Relaxed structures from a DFT study of these cases:
- an O vacancy with added H near the interface of amorphous Al2O3 on amorphous In3GaZn2O8
- an O vacancy near the interface of amorphous Al2O3 on amorphous In3GaZn2O8

They can include metastable forms and reference structures, such as a clean host or a free molecule. Learned potentials proposed many of the starting structures, and made any amorphous part.

A periodic cell (Al52Ga10HIn30O157Zn20, net moment 1 μB), relaxed in r2SCAN:
270
Lattice="11 0 0 0 11 0 0 0 26.1985" pbc="T T T"
O 0.334 10.061 0.161
In 8.292 3.56 0.291
O 7.53 9.48 0.26
In 2.569 3.691 0.644
O 5.534 7.127 0.561
Zn 3.601 0.333 0.797
Zn 6.949 0.254 0.865
O 9.287 5.248 0.91
Ga 5.722 5.234 1.048
O 1.222 7.694 0.958
O 5.93 3.185 1.137
In 3.462 7.428 1.096
In 9.375 9.159 1.147
O 3.837 5.211 1.404
In 0.185 5.917 1.482
Zn 0.007 2.378 1.631
O 9.126 2.307 1.674
O 3.209 9.648 1.72
O 3.263 2.016 1.915
Zn 1.294 9.823 1.99
O 1.025 3.934 2.283
O 5.797 0.123 2.416
O 9.465 7.5 2.375
O 0.808 0.772 2.601
Zn 8.478 5.734 2.634
O 8.825 10.596 2.56
O 6.553 5.642 2.71
In 5.306 2.138 2.805
O 3.899 7.261 3.139
Zn 4.103 5.202 3.422
Ga 2.304 1.528 3.486
Zn 8.831 2.772 3.507
O 0.596 6.502 3.577
O 0.219 9.421 3.615
In 4.261 9.452 3.564
Ga 10.24 0.052 3.672
O 7.14 1.978 3.932
O 9.439 4.55 3.976
Ga 10.207 7.711 4.105
O 6.156 8.916 4.139
In 7.224 10.717 4.149
O 4.712 3.557 4.202
O 3.541 0.37 4.266
In 0.64 4.397 4.339
Zn 2.316 7.117 4.342
O 10.045 1.607 4.589
In 6.44 6.89 4.559
O 2.638 5.282 4.823
O 1.785 2.576 4.902
O 8.556 7.172 5
O 2.958 8.723 5.218
Zn 1.191 9.485 5.371
O 8.964 10.235 5.439
In 6.317 2.904 5.629
O 6.861 5.019 5.664
O 10.877 8.082 5.878
Zn 4.311 0.505 6.045
O 6.356 0.473 5.979
In 8.963 5.022 6.051
In 3.163 3.911 6.21
O 5.153 6.942 6.244
O 0.101 4.849 6.307
In 9.172 1.105 6.46
Zn 1.214 1.585 6.544
O 4.528 2.377 6.606
O 8.138 2.987 6.742
In 8.919 8.447 6.827
O 1.2 10.655 6.851
Zn 0.398 6.568 7.091
In 3.903 8.268 7.137
Zn 5.878 5.512 7.313
O 10.645 1.975 7.533
O 9.379 6.455 7.645
O 4.296 10.318 7.619
O 2.14 2.853 7.74
O 1.8 7.765 7.875
O 7.192 8.76 7.949
In 6.433 10.774 8.009
O 4.193 4.727 8.069
Ga 0.958 9.481 8.222
O 8.372 0.56 8.347
In 4.011 2.558 8.707
In 7.789 2.792 8.848
O 10.194 9.171 8.784
O 5.958 1.724 8.911
O 6.848 4.846 8.905
In 0.397 3.041 9.102
Zn 8.662 5.615 9.241
O 4.389 8.041 9.249
O 9.462 3.866 9.698
Zn 2.308 7.503 9.819
O 1.827 9.671 9.848
In 6.59 8.17 9.892
In 3.962 10.129 9.879
O 3.259 1.105 10.025
In 4.855 5.215 10.049
In 9.284 0.069 10.141
O 6.088 10.213 10.186
Ga 10.185 8.058 10.336
O 10.845 1.373 10.405
O 1.863 3.741 10.389
O 8.53 7.209 10.408
O 0.558 6.908 10.619
Zn 1.484 0.448 10.672
O 4.658 3.263 10.726
Zn 5.981 1.66 10.926
O 7.969 1.67 10.856
O 3.23 6.31 11.067
O 6.044 6.507 11.161
O 9.89 9.52 11.517
Ga 3.02 2.734 11.557
In 9.269 2.942 11.823
In 1.455 5.306 11.839
O 3.741 9.546 12.014
Zn 7.894 6.372 12.13
O 2.103 1.289 12.334
In 4.508 7.495 12.29
O 10.866 4.01 12.418
O 7.97 4.511 12.587
O 5.315 1.246 12.687
O 6.261 8.591 12.678
Zn 5.537 10.363 12.774
O 2.899 4.058 12.854
O 10.013 1.411 13.312
Ga 9.928 8.959 13.289
O 8.712 7.555 13.498
Ga 0.833 1.443 13.606
In 2.461 9.476 13.643
O 0.631 8.382 13.746
O 0.934 5.654 14.04
O 3.415 7.538 14.007
Al 10.961 4.223 14.142
Ga 5.885 2.063 14.205
O 5.686 3.91 14.247
Al 7.543 4.211 14.272
Zn 3.862 4.526 14.334
O 7.691 2.414 14.498
In 7.14 8.514 14.57
O 1.309 10.953 14.584
O 6.351 10.462 14.671
O 0.912 2.879 14.756
O 9.405 9.919 14.815
O 9.445 4.501 15.008
Al 0.756 7.088 14.952
In 9.14 1.078 15.216
O 7.28 5.698 15.354
O 3.058 9.39 15.736
Al 3.64 7.639 15.845
O 5.231 1.577 15.932
O 4.044 5.761 15.899
Al 8.973 5.962 15.94
O 10.211 7.248 15.865
O 5.617 7.679 15.942
O 1.921 6.892 16.236
Al 6.138 0.069 16.282
O 2.981 3.522 16.313
Al 9.76 8.954 16.296
Al 1.803 10.527 16.268
Al 5.768 5.846 16.381
Al 1.208 2.647 16.508
O 8.076 8.468 16.625
O 10.373 2.065 16.73
Al 2.373 5.195 16.693
O 7.818 0.399 16.802
O 2.024 1.141 16.903
O 0.269 9.722 16.949
Al 4.523 2.873 16.956
O 0.624 4.314 17.087
O 5.723 4.182 17.237
Al 9.769 3.587 17.435
O 5.491 9.857 17.394
O 8.882 5.166 17.526
Al 6.53 8.28 17.477
O 8.029 2.892 17.859
O 3.852 7.758 17.865
O 6.617 6.409 17.969
Al 7.261 4.47 18.117
O 2.57 10.262 18.239
Al 4.072 9.417 18.327
Al 7.9 1.232 18.35
O 4.181 2.027 18.454
O 2.534 5.315 18.453
Al 2.516 1.139 18.719
Al 0.815 9.629 18.68
O 1.409 2.583 18.85
Al 2.693 6.977 18.936
Al 1.093 4.388 19.087
O 6.452 0.612 19.184
O 1.31 8.01 19.176
O 6.815 8.563 19.239
O 10.165 3.515 19.25
O 10.138 9.105 19.302
O 9.304 0.901 19.388
O 0.023 5.763 19.51
O 0.76 0.22 19.58
Al 10.862 1.871 19.556
Al 7.204 6.835 19.683
O 7.497 4.756 19.887
Al 10.653 7.458 19.94
Al 5.038 1.546 19.953
Al 9.42 5.067 20.038
O 8.905 6.838 20.079
O 4.512 9.384 20.129
Al 6.36 10.011 20.275
Al 9.456 10.37 20.276
O 3.326 0.885 20.417
O 3.414 6.805 20.539
O 5.907 6.408 20.848
O 5.889 2.849 20.932
O 1.832 4.329 20.901
O 7.944 10.234 21.082
O 0.399 1.925 21.311
Al 6.1 4.659 21.287
Al 4.808 7.788 21.254
O 5.536 0.37 21.406
Al 0.924 0.213 21.46
Al 3.764 10.475 21.502
Al 2.941 5.51 21.627
O 2.036 9.843 21.578
O 0.15 7.46 21.655
O 9.761 4.737 21.772
O 10.386 10.424 21.755
O 6.154 8.779 21.944
Al 1.361 3.121 22.091
O 4.344 4.559 22.18
Al 6.431 1.707 22.25
Al 1.702 8.166 22.387
Al 0.15 5.813 22.619
O 3.632 8.337 22.553
Al 7.529 9.542 22.643
O 8.125 2.174 22.689
O 7.144 4.796 22.805
O 1.94 6.352 22.807
Al 8.704 3.896 22.908
O 2.736 2.391 22.993
O 0.681 4.1 23.335
O 3.939 10.909 23.328
Al 10.452 10.016 23.445
O 0.969 0.4 23.473
Al 4.113 3.388 23.497
O 8.966 8.914 23.466
O 7.018 0.027 23.606
O 5.558 2.361 23.665
Al 2.611 0.866 23.909
O 0.706 8.782 23.923
O 4.998 6.423 23.992
O 10.195 6.124 24.063
Al 8.332 1.234 24.229
Al 6.527 5.725 24.211
Al 4.201 7.917 24.153
Al 9.214 7.446 24.443
Al 5.374 10.789 24.369
O 9.77 0.29 24.581
O 9.3 3.563 24.55
O 7.537 7.082 24.815
O 5.444 9.077 24.759
Al 0.02 3.996 24.95
O 3.985 3.374 25.271
O 2.944 8.175 25.337
Al 0.457 0.677 25.356
O 6.551 4.575 25.55
O 2.286 0.667 25.593
O 7.425 1.778 25.639
Al 5.652 2.581 25.598
Al 1.246 8.596 25.607
O 5.147 0.754 25.829
O 0.335 2.39 25.831
Al 6.542 8.191 25.833
H 9.866 8.025 25.858
O 1.092 4.947 25.988

A periodic cell (Al52Ga10HIn30O157Zn20, charge +1), relaxed in r2SCAN:
270
Lattice="11 0 0 0 11 0 0 0 26.1985" pbc="T T T"
In 8.26 3.518 0.265
O 7.357 9.561 0.255
O 1.021 7.567 0.447
H 0.713 8.495 0.369
O 5.581 7.053 0.516
O 0.093 10.33 0.467
In 2.579 3.729 0.614
Zn 3.616 0.348 0.785
In 9.341 8.995 0.827
O 9.245 5.183 0.943
Ga 5.736 5.199 1.019
In 3.536 7.438 1.049
Zn 7.231 0.265 1.143
O 5.967 3.17 1.109
O 3.857 5.189 1.418
In 0.054 5.986 1.521
Zn 10.961 2.474 1.628
O 9.085 2.254 1.683
O 3.161 9.615 1.66
O 3.265 2.056 1.917
Zn 1.308 10.098 1.923
O 1.004 4.056 2.174
O 9.47 7.463 2.389
O 5.739 0.118 2.461
O 8.702 10.512 2.506
O 0.805 0.946 2.624
O 6.503 5.624 2.735
Zn 8.424 5.754 2.659
In 5.313 2.15 2.783
O 3.884 7.301 3.084
Ga 10.195 0.109 3.427
Zn 4.141 5.21 3.409
Ga 2.324 1.619 3.505
Zn 8.811 2.784 3.524
O 0.642 6.592 3.528
In 4.248 9.499 3.518
O 0.212 9.517 3.568
O 7.125 1.976 3.922
O 9.466 4.547 3.958
Ga 10.194 7.789 4.084
O 4.696 3.542 4.193
O 6.1 8.915 4.187
In 7.212 10.689 4.202
O 3.452 0.372 4.281
In 0.665 4.489 4.294
Zn 2.345 7.164 4.332
O 9.954 1.511 4.551
In 6.439 6.901 4.583
O 2.666 5.323 4.802
O 1.745 2.663 4.892
O 8.547 7.165 5.001
O 2.949 8.768 5.201
Zn 1.171 9.562 5.313
In 6.292 2.89 5.626
O 8.828 10.174 5.564
O 6.861 5.015 5.664
O 10.869 8.128 5.84
Zn 4.263 0.522 6.044
O 6.293 0.503 5.976
In 8.969 5.013 6.039
In 3.131 3.958 6.227
O 5.108 6.914 6.231
O 0.118 4.909 6.26
In 9.181 1.062 6.459
Zn 1.183 1.629 6.527
O 4.482 2.401 6.595
O 8.121 2.965 6.716
In 8.892 8.431 6.844
O 1.151 10.696 6.831
Zn 0.392 6.618 7.054
In 3.897 8.286 7.112
Zn 5.867 5.502 7.308
O 10.605 2.073 7.475
O 9.377 6.448 7.636
O 4.279 10.326 7.607
O 2.118 2.868 7.738
O 1.796 7.793 7.84
O 7.149 8.743 7.955
In 6.424 10.773 7.991
O 4.175 4.738 8.07
Ga 0.945 9.502 8.191
O 8.365 0.558 8.354
In 3.995 2.56 8.699
In 7.787 2.786 8.826
O 10.186 9.165 8.758
O 5.952 1.731 8.89
O 6.835 4.846 8.893
In 0.381 3.041 9.106
Zn 8.648 5.615 9.237
O 4.37 8.052 9.225
O 9.441 3.864 9.687
Zn 2.3 7.524 9.794
O 1.816 9.674 9.819
In 6.567 8.177 9.898
In 3.954 10.126 9.872
O 3.263 1.097 10.003
In 4.84 5.214 10.051
In 9.268 0.075 10.152
O 6.08 10.223 10.171
O 10.855 1.348 10.349
Ga 10.175 8.064 10.316
O 1.862 3.752 10.372
O 8.516 7.219 10.388
O 0.548 6.916 10.581
Zn 1.496 0.449 10.659
O 4.646 3.26 10.713
O 7.96 1.669 10.849
Zn 5.965 1.643 10.907
O 3.22 6.329 11.045
O 6.026 6.517 11.143
O 9.877 9.525 11.499
Ga 3.011 2.761 11.561
In 9.229 2.956 11.832
In 1.447 5.327 11.814
O 3.728 9.548 12.01
Zn 7.887 6.395 12.122
O 2.096 1.309 12.312
In 4.49 7.494 12.296
O 10.859 4.004 12.366
O 7.934 4.529 12.552
O 5.316 1.243 12.676
O 6.248 8.586 12.671
O 2.906 4.096 12.841
Zn 5.526 10.361 12.789
O 10.01 1.409 13.289
Ga 9.929 8.976 13.283
O 8.71 7.578 13.475
Ga 0.827 1.452 13.589
O 0.635 8.413 13.744
In 2.471 9.491 13.666
O 0.9 5.691 13.971
O 3.413 7.543 14.018
Al 10.95 4.248 14.086
Ga 5.884 2.073 14.191
O 5.678 3.918 14.237
Al 7.536 4.231 14.249
Zn 3.849 4.527 14.353
O 7.694 2.428 14.459
O 1.351 -0.001 14.601
In 7.134 8.504 14.571
O 0.915 2.915 14.711
O 6.35 10.454 14.669
O 9.42 9.936 14.81
O 9.432 4.531 14.931
Al 0.76 7.097 14.937
In 9.126 1.085 15.202
O 7.279 5.721 15.33
O 10.211 7.254 15.85
O 3.046 9.386 15.754
O 5.234 1.574 15.913
O 4.053 5.767 15.924
Al 8.982 5.955 15.916
Al 3.638 7.637 15.864
O 5.614 7.688 15.952
O 1.918 6.864 16.223
Al 6.136 0.065 16.282
O 2.993 3.526 16.295
Al 9.77 8.964 16.292
Al 1.814 10.55 16.296
Al 1.202 2.658 16.447
Al 5.782 5.856 16.383
O 8.08 8.487 16.613
O 10.373 2.08 16.688
Al 2.396 5.194 16.733
O 7.817 0.404 16.797
O 1.995 1.174 16.947
Al 4.538 2.871 16.945
O 0.277 9.737 16.955
O 0.649 4.279 17.128
O 5.745 4.178 17.219
O 5.487 9.857 17.402
Al 9.772 3.553 17.481
O 8.889 5.128 17.485
Al 6.542 8.291 17.48
O 8.039 2.865 17.891
O 3.857 7.748 17.911
O 6.646 6.409 17.953
Al 7.275 4.453 18.105
O 2.587 10.278 18.248
Al 7.919 1.199 18.367
O 4.207 2.03 18.445
Al 4.085 9.413 18.367
O 2.546 5.309 18.5
Al 0.831 9.635 18.689
Al 2.531 1.162 18.75
O 1.44 2.595 18.993
Al 2.711 6.97 18.999
Al 1.084 4.385 19.102
O 6.476 0.58 19.203
O 1.319 8.002 19.15
O 6.838 8.56 19.238
O 10.158 3.493 19.294
O 10.154 9.093 19.301
O 9.322 0.876 19.415
O 10.979 5.747 19.452
O 0.774 0.218 19.614
Al 10.875 1.857 19.617
Al 7.207 6.831 19.673
Al 5.074 1.531 19.938
O 7.515 4.753 19.872
Al 10.67 7.441 19.901
Al 9.4 5.069 20.05
O 8.907 6.845 20.111
O 4.54 9.365 20.167
Al 6.389 9.98 20.313
Al 9.492 10.342 20.312
O 3.381 0.899 20.42
O 3.33 6.818 20.661
O 5.865 6.367 20.776
O 5.921 2.834 20.921
O 1.712 4.425 21.017
O 7.979 10.205 21.115
Al 6.09 4.641 21.269
Al 4.832 7.744 21.331
O 5.572 0.354 21.432
O 0.365 1.896 21.381
Al 0.93 0.185 21.504
O 2.09 9.851 21.523
Al 3.805 10.499 21.512
O 0.304 7.341 21.581
Al 2.916 5.507 21.746
O 9.72 4.781 21.821
O 10.442 10.312 21.782
O 6.203 8.727 21.957
Al 1.34 3.098 22.131
Al 6.438 1.706 22.25
O 4.295 4.481 22.165
Al 1.766 8.223 22.331
Al 0.125 5.775 22.557
O 3.631 8.328 22.596
Al 7.609 9.445 22.657
O 8.141 2.086 22.768
O 7.157 4.715 22.757
Al 8.691 3.814 22.911
O 2.692 2.354 23.044
O 1.94 6.316 23.058
O 0.623 4.096 23.344
O 3.947 10.9 23.345
O 0.995 0.299 23.479
Al 4.107 3.325 23.493
O 9.065 8.853 23.476
Al 10.604 9.907 23.502
O 5.186 6.431 23.638
O 5.57 2.345 23.661
O 7.01 10.866 23.67
O 0.886 8.634 23.896
Al 2.593 0.804 23.964
Al 4.248 7.753 24.122
Al 6.621 5.7 24.152
O 10.54 6.388 24.203
Al 8.285 1.026 24.256
Al 5.356 10.699 24.424
O 9.81 0.247 24.57
O 9.284 3.81 24.569
Al 9.286 7.553 24.689
Al 1.305 6.927 24.833
O 7.574 7.081 24.783
O 5.282 8.995 24.855
Al 0.012 4.011 24.965
O 3.988 3.385 25.267
O 3.021 7.329 25.259
Al 0.401 0.663 25.479
O 6.546 4.58 25.516
O 7.444 1.734 25.632
Al 5.653 2.515 25.579
O 2.229 0.701 25.65
O 5.086 0.767 25.794
O 0.331 2.468 25.843
O 1.137 5.138 25.831
Al 6.542 8.185 25.826

A periodic cell (Al52Ga10HIn30O157Zn20, charge +1), relaxed in r2SCAN:
270
Lattice="11 0 0 0 11 0 0 0 26.1985" pbc="T T T"
O 7.449 9.479 0.243
In 8.284 3.527 0.297
O 5.584 7.052 0.491
In 2.584 3.764 0.604
O 1.165 7.623 0.669
O 10.88 10.435 0.669
Zn 3.482 0.357 0.789
Zn 6.783 0.186 0.879
O 9.34 5.192 0.944
Ga 5.761 5.211 1.037
In 3.497 7.404 1.043
O 5.993 3.167 1.118
In 9.256 9.203 1.194
O 3.892 5.186 1.413
In 0.136 6.054 1.549
Zn 1.223 9.434 1.63
O 3.171 9.597 1.626
O 9.146 2.318 1.711
Zn 10.985 2.667 1.738
O 3.279 2.071 1.883
O 1.099 4.176 2.214
O 9.461 7.505 2.391
O 5.69 0.113 2.459
O 0.822 1.065 2.558
O 6.572 5.645 2.711
Zn 8.492 5.707 2.666
O 8.718 10.584 2.673
In 5.308 2.16 2.795
O 3.874 7.285 3.09
Ga 10.352 0.177 3.337
Zn 4.105 5.225 3.418
Ga 2.322 1.608 3.479
O 0.246 9.495 3.511
In 4.239 9.506 3.495
Zn 8.822 2.728 3.573
O 0.602 6.612 3.612
O 7.11 1.972 3.934
O 9.486 4.516 3.979
Ga 10.183 7.816 4.129
O 6.116 8.915 4.119
O 4.704 3.572 4.189
In 7.228 10.699 4.231
O 3.468 0.39 4.268
In 0.677 4.505 4.339
Zn 2.337 7.185 4.352
O 9.995 1.468 4.58
In 6.454 6.909 4.565
O 2.665 5.35 4.84
O 1.771 2.675 4.882
O 8.562 7.16 5.002
O 2.964 8.79 5.203
Zn 1.181 9.583 5.282
In 6.297 2.893 5.639
O 6.869 5.019 5.66
O 8.763 10.149 5.671
O 10.868 8.173 5.875
Zn 4.252 0.522 6.043
O 6.27 0.498 5.98
In 8.971 5.003 6.056
In 3.144 3.962 6.233
O 5.148 6.949 6.235
O 0.117 4.91 6.301
In 9.21 1.032 6.481
Zn 1.188 1.644 6.512
O 4.487 2.404 6.592
O 8.134 2.953 6.713
O 1.149 10.706 6.813
In 8.882 8.427 6.899
Zn 0.392 6.635 7.057
In 3.909 8.293 7.121
Zn 5.88 5.52 7.306
O 10.617 2.075 7.483
O 9.371 6.45 7.646
O 4.275 10.334 7.616
O 2.127 2.872 7.738
O 1.808 7.798 7.84
O 7.14 8.743 8.019
In 6.429 10.773 7.994
O 4.188 4.749 8.064
Ga 0.946 9.505 8.172
O 8.367 0.566 8.378
In 4.003 2.562 8.698
In 7.796 2.782 8.829
O 10.192 9.163 8.767
O 5.957 1.735 8.883
O 6.843 4.842 8.889
In 0.388 3.049 9.107
O 4.367 8.063 9.244
Zn 8.643 5.62 9.251
O 9.445 3.868 9.691
Zn 2.311 7.524 9.795
O 1.807 9.689 9.806
In 3.942 10.136 9.87
O 3.257 1.11 10.01
In 4.853 5.21 10.047
In 6.57 8.206 9.967
In 9.268 0.077 10.171
O 6.064 10.258 10.198
Ga 10.188 8.064 10.325
O 10.845 1.365 10.366
O 1.866 3.75 10.376
O 8.528 7.219 10.408
O 0.564 6.919 10.591
Zn 1.484 0.454 10.659
O 4.654 3.258 10.709
Zn 5.969 1.629 10.903
O 7.96 1.67 10.862
O 3.228 6.316 11.043
O 6.037 6.5 11.155
O 9.882 9.524 11.508
Ga 3.019 2.746 11.555
In 9.248 2.947 11.831
In 1.456 5.317 11.822
O 3.725 9.536 12.005
Zn 7.904 6.372 12.128
O 2.097 1.3 12.314
In 4.494 7.484 12.29
O 10.866 4.003 12.382
O 7.95 4.514 12.567
O 6.259 8.593 12.635
O 5.306 1.246 12.677
O 2.91 4.078 12.842
Zn 5.52 10.363 12.769
O 10.017 1.405 13.3
Ga 9.931 8.967 13.289
O 8.709 7.568 13.481
Ga 0.836 1.444 13.597
O 0.634 8.392 13.742
In 2.469 9.473 13.655
O 0.916 5.672 13.989
O 3.42 7.526 14.011
Al 10.96 4.232 14.105
Ga 5.879 2.065 14.195
O 5.682 3.91 14.243
Al 7.54 4.212 14.259
Zn 3.854 4.518 14.348
O 7.691 2.411 14.473
In 7.129 8.498 14.556
O 1.348 10.975 14.59
O 0.921 2.896 14.729
O 6.335 10.438 14.659
O 9.418 9.927 14.811
Al 0.763 7.084 14.942
O 9.442 4.51 14.958
In 9.134 1.078 15.209
O 7.282 5.7 15.337
O 3.06 9.373 15.74
O 5.229 1.564 15.92
O 4.053 5.752 15.918
Al 8.981 5.949 15.922
O 10.215 7.241 15.851
Al 3.644 7.623 15.855
O 5.619 7.671 15.941
O 1.926 6.863 16.225
Al 6.131 0.051 16.271
O 2.992 3.514 16.312
Al 9.772 8.95 16.289
Al 1.823 10.53 16.28
Al 5.781 5.838 16.381
Al 1.214 2.647 16.472
O 8.083 8.467 16.603
O 10.381 2.066 16.707
Al 2.394 5.186 16.728
O 7.808 0.391 16.791
O 2.011 1.149 16.93
O 0.288 9.714 16.936
Al 4.532 2.854 16.961
O 0.644 4.288 17.112
O 5.736 4.166 17.232
O 5.497 9.841 17.396
Al 9.771 3.559 17.459
O 8.885 5.132 17.496
Al 6.548 8.276 17.472
O 8.035 2.861 17.87
O 3.87 7.73 17.904
O 6.642 6.398 17.956
Al 7.273 4.444 18.107
O 2.598 10.25 18.235
Al 7.904 1.197 18.355
Al 4.095 9.394 18.356
O 4.196 2.008 18.462
O 2.549 5.297 18.497
Al 2.518 1.132 18.739
Al 0.841 9.606 18.666
O 1.438 2.591 18.934
Al 2.721 6.956 18.993
Al 1.084 4.378 19.09
O 1.318 7.973 19.133
O 6.464 0.579 19.207
O 6.852 8.554 19.232
O 10.154 3.49 19.274
O 10.155 9.076 19.274
O 9.318 0.865 19.38
O 0.783 0.217 19.544
O 10.986 5.735 19.46
Al 10.867 1.851 19.566
Al 7.214 6.825 19.669
O 7.518 4.731 19.877
Al 10.672 7.431 19.897
Al 5.051 1.509 19.959
Al 9.408 5.056 20.05
O 8.91 6.831 20.108
O 4.559 9.349 20.153
Al 6.386 9.979 20.297
Al 9.48 10.332 20.272
O 3.352 0.863 20.436
O 3.359 6.806 20.65
O 5.885 6.358 20.785
O 5.917 2.814 20.935
O 1.724 4.409 21.019
O 7.972 10.233 21.095
O 0.372 1.893 21.312
Al 6.109 4.626 21.266
Al 4.854 7.743 21.312
Al 0.953 0.158 21.414
O 5.557 0.333 21.448
O 2.069 9.762 21.423
Al 3.772 10.435 21.518
O 0.279 7.337 21.587
Al 2.938 5.493 21.735
O 10.434 10.306 21.726
O 9.74 4.778 21.823
O 6.233 8.718 21.955
Al 1.324 3.074 22.123
O 4.319 4.478 22.185
Al 6.451 1.685 22.252
Al 1.761 8.189 22.328
Al 0.189 5.757 22.546
O 3.666 8.376 22.57
Al 7.617 9.489 22.64
O 8.155 2.094 22.766
O 7.172 4.706 22.761
Al 8.717 3.816 22.913
O 1.973 6.34 23.013
O 2.677 2.359 23.062
O 1.037 0.269 23.26
O 0.631 4.084 23.349
O 3.9 10.908 23.36
Al 4.104 3.298 23.49
O 9.078 8.943 23.494
Al 10.674 10.001 23.464
O 5.566 2.304 23.672
O 5.217 6.463 23.662
O 7.029 10.902 23.669
Al 2.507 0.791 23.944
O 0.866 8.65 23.912
Al 4.269 7.796 24.102
Al 6.631 5.684 24.151
O 10.572 6.365 24.19
Al 8.325 1.061 24.258
Al 5.338 10.737 24.373
Al 9.308 7.528 24.508
O 9.895 0.335 24.584
O 9.294 3.801 24.583
O 7.632 7.056 24.777
O 5.344 9.029 24.826
Al 0.021 4.085 24.978
Al 1.293 7.052 24.969
O 3.03 7.417 25.227
O 3.997 3.361 25.268
O 6.558 4.563 25.515
O 2.088 0.606 25.622
O 7.446 1.732 25.633
Al 5.668 2.552 25.582
Al 0.289 0.75 25.751
O 5.103 0.732 25.835
O 1.176 5.198 25.813
Al 6.559 8.147 25.782
O 0.368 2.566 25.927
H 9.809 8.078 25.951
